Relaxed structures: NiSb2 with Bi on 3 of 16 Sb sites

The cell and atoms relaxed within their starting symmetry. The learned potential PET-MAD chose the sites of any additives.

The crystal (Bi3Ni8Sb13), relaxed in r2SCAN:
24
Lattice="8.2723 0.0283 0.0004 -1.5896 8.0766 -0.0001 -3.3409 -4.0525 7.7716" pbc="T T T"
Ni 0.005 0.004 0
Sb 5.775 0.599 0.025
Sb 5.831 3.487 0.021
Ni 4.073 0.058 1.896
Sb 0.248 1.71 1.939
Sb 3.06 2.367 1.94
Ni -0.753 4.062 1.895
Bi 3.585 5.758 1.934
Sb -1.761 6.398 1.937
Sb 2.534 -0.559 3.888
Ni 0.079 -0.004 3.887
Bi 5.776 0.534 3.887
Bi -2.441 3.526 3.887
Ni 3.256 4.018 3.934
Sb 0.816 4.617 3.892
Sb 5.169 -2.337 5.837
Sb -0.244 -1.714 5.812
Sb 0.259 1.7 5.832
Ni 4.099 -0.018 5.882
Sb 3.08 2.327 5.859
Ni -0.752 4.055 5.869
Ni -0.013 -0.04 7.725
Sb -2.493 0.56 7.739
Sb -2.429 3.467 7.745
